Relaxed structures from a DFT study of the reaction CH3* + H* → CH4(g) (recombinative desorption) at two bonded surface atoms (Al-CH3 and N-H) on otherwise clean GaN(10-10)

They can include metastable forms and reference structures, such as a clean host or a free molecule. Learned potentials proposed many of the starting structures, and made any amorphous part.

A slab (AlCGa47H20N48), relaxed in r2SCAN+rVV10 with the first 48 atoms held:
117
Lattice="12.7076 0 0 0 10.3482 0 0 0 22.5" pbc="T T F"
H 0 4.658 6
H 3.177 4.658 6
H 6.354 4.658 6
H 9.531 4.658 6
H 0 9.832 6
H 3.177 9.832 6
H 6.354 9.832 6
H 9.531 9.832 6
H 0 2.281 6.529
H 3.177 2.281 6.529
H 6.354 2.281 6.529
H 9.531 2.281 6.529
H 0 7.455 6.529
H 3.177 7.455 6.529
H 6.354 7.455 6.529
H 9.531 7.455 6.529
Ga 0 0 7.483
Ga 3.177 0 7.483
Ga 6.354 0 7.483
Ga 9.531 0 7.483
N 0 1.949 7.483
N 3.177 1.949 7.483
N 6.354 1.949 7.483
N 9.531 1.949 7.483
Ga 0 5.174 7.483
Ga 3.177 5.174 7.483
Ga 6.354 5.174 7.483
Ga 9.531 5.174 7.483
N 0 7.123 7.483
N 3.177 7.123 7.483
N 6.354 7.123 7.483
N 9.531 7.123 7.483
Ga 1.589 2.587 8.4
Ga 4.765 2.587 8.4
Ga 7.942 2.587 8.4
Ga 11.119 2.587 8.4
N 1.589 4.536 8.4
N 4.765 4.536 8.4
N 7.942 4.536 8.4
N 11.119 4.536 8.4
Ga 1.589 7.761 8.4
Ga 4.765 7.761 8.4
Ga 7.942 7.761 8.4
Ga 11.119 7.761 8.4
N 1.589 9.71 8.4
N 4.765 9.71 8.4
N 7.942 9.71 8.4
N 11.119 9.71 8.4
N 1.598 1.931 10.225
N 4.765 1.921 10.211
N 7.933 1.931 10.225
N 11.119 1.926 10.224
Ga 1.587 5.128 10.243
Ga 4.765 5.138 10.231
Ga 7.943 5.128 10.243
Ga 11.119 5.131 10.249
N 1.589 7.094 10.221
N 4.765 7.101 10.221
N 7.942 7.094 10.221
N 11.119 7.096 10.222
Ga 1.587 10.315 10.244
Ga 4.765 10.31 10.243
Ga 7.943 10.315 10.244
Ga 11.119 10.308 10.246
Ga 0.006 2.585 11.11
Ga 3.201 2.568 11.142
Ga 6.329 2.568 11.142
Ga 9.525 2.584 11.11
Ga 0 7.761 11.108
Ga 3.174 7.771 11.1
Ga 6.357 7.771 11.1
Ga 9.531 7.761 11.108
N 0.003 4.522 11.168
N 3.189 4.515 11.155
N 6.342 4.515 11.155
N 9.528 4.522 11.168
N 0 9.696 11.161
N 3.175 9.702 11.159
N 6.356 9.702 11.159
N 9.53 9.696 11.162
N 0.006 1.907 13.003
N 3.229 1.939 13.007
N 6.302 1.94 13.007
N 9.525 1.907 13.002
Ga 3.145 5.119 13.019
Ga 6.386 5.119 13.019
N 0.003 7.076 13
N 3.177 7.064 12.992
N 6.354 7.064 12.992
N 9.528 7.076 13
Ga 0.003 5.127 13.096
Ga 9.528 5.127 13.095
Ga 0 10.308 13.086
Ga 3.176 10.337 13.08
Ga 6.355 10.338 13.08
Ga 9.53 10.308 13.086
Ga 1.617 2.706 13.632
Ga 7.914 2.707 13.632
Ga 11.119 2.721 13.638
Ga 1.593 7.904 13.63
Ga 4.765 7.909 13.595
Ga 7.938 7.904 13.63
Ga 11.119 7.898 13.635
N 4.765 4.453 13.842
N 1.599 4.506 13.893
N 7.931 4.506 13.893
N 11.119 4.513 13.896
N 1.594 9.694 13.882
N 4.765 9.684 13.854
N 7.937 9.694 13.882
N 11.119 9.689 13.888
Al 4.765 2.53 13.986
H 4.765 4.765 14.814
C 4.767 2.099 15.894
H 4.767 1.023 16.076
H 3.893 2.518 16.408
H 5.644 2.516 16.404

A slab (AlGa47H16N48), relaxed in r2SCAN+rVV10 with the first 48 atoms held:
112
Lattice="12.7076 0 0 0 10.3482 0 0 0 22.5" pbc="T T F"
H 0 4.658 6
H 3.177 4.658 6
H 6.354 4.658 6
H 9.531 4.658 6
H 0 9.832 6
H 3.177 9.832 6
H 6.354 9.832 6
H 9.531 9.832 6
H 0 2.281 6.529
H 3.177 2.281 6.529
H 6.354 2.281 6.529
H 9.531 2.281 6.529
H 0 7.455 6.529
H 3.177 7.455 6.529
H 6.354 7.455 6.529
H 9.531 7.455 6.529
Ga 0 0 7.483
Ga 3.177 0 7.483
Ga 6.354 0 7.483
Ga 9.531 0 7.483
N 0 1.949 7.483
N 3.177 1.949 7.483
N 6.354 1.949 7.483
N 9.531 1.949 7.483
Ga 0 5.174 7.483
Ga 3.177 5.174 7.483
Ga 6.354 5.174 7.483
Ga 9.531 5.174 7.483
N 0 7.123 7.483
N 3.177 7.123 7.483
N 6.354 7.123 7.483
N 9.531 7.123 7.483
Ga 1.589 2.587 8.4
Ga 4.765 2.587 8.4
Ga 7.942 2.587 8.4
Ga 11.119 2.587 8.4
N 1.589 4.536 8.4
N 4.765 4.536 8.4
N 7.942 4.536 8.4
N 11.119 4.536 8.4
Ga 1.589 7.761 8.4
Ga 4.765 7.761 8.4
Ga 7.942 7.761 8.4
Ga 11.119 7.761 8.4
N 1.589 9.71 8.4
N 4.765 9.71 8.4
N 7.942 9.71 8.4
N 11.119 9.71 8.4
N 1.59 1.923 10.223
N 4.765 1.922 10.22
N 7.94 1.923 10.223
N 11.119 1.923 10.221
Ga 1.588 5.133 10.246
Ga 4.765 5.133 10.245
Ga 7.943 5.133 10.246
Ga 11.119 5.132 10.246
N 1.589 7.098 10.222
N 4.765 7.098 10.221
N 7.942 7.098 10.222
N 11.119 7.097 10.221
Ga 1.588 10.306 10.246
Ga 4.765 10.306 10.245
Ga 7.942 10.306 10.246
Ga 11.119 10.307 10.246
Ga 0.001 2.587 11.107
Ga 3.178 2.589 11.108
Ga 6.353 2.589 11.108
Ga 9.53 2.587 11.108
Ga 0 7.76 11.108
Ga 3.178 7.758 11.11
Ga 6.353 7.758 11.11
Ga 9.531 7.76 11.108
N 0 4.521 11.162
N 3.176 4.523 11.158
N 6.355 4.523 11.159
N 9.531 4.522 11.162
N 0 9.695 11.163
N 3.177 9.695 11.164
N 6.354 9.695 11.164
N 9.531 9.695 11.163
N 0.004 1.902 12.998
N 3.206 1.914 13.009
N 6.325 1.914 13.009
N 9.526 1.902 12.998
N 0.001 7.077 12.998
N 3.182 7.071 13.002
N 6.349 7.071 13.002
N 9.53 7.077 12.998
Ga 0.002 5.129 13.087
Ga 3.192 5.118 13.091
Ga 6.339 5.118 13.091
Ga 9.529 5.129 13.087
Ga 0 10.304 13.086
Ga 3.176 10.309 13.082
Ga 6.355 10.309 13.082
Ga 9.53 10.304 13.086
Ga 1.599 2.721 13.631
Al 4.765 2.689 13.611
Ga 7.932 2.721 13.631
Ga 11.119 2.722 13.636
Ga 1.592 7.895 13.635
Ga 4.765 7.903 13.638
Ga 7.939 7.895 13.635
Ga 11.119 7.897 13.636
N 4.765 4.435 13.852
N 1.592 4.512 13.886
N 7.939 4.512 13.885
N 11.119 4.513 13.888
N 1.591 9.687 13.887
N 4.765 9.695 13.892
N 7.94 9.687 13.887
N 11.119 9.688 13.89
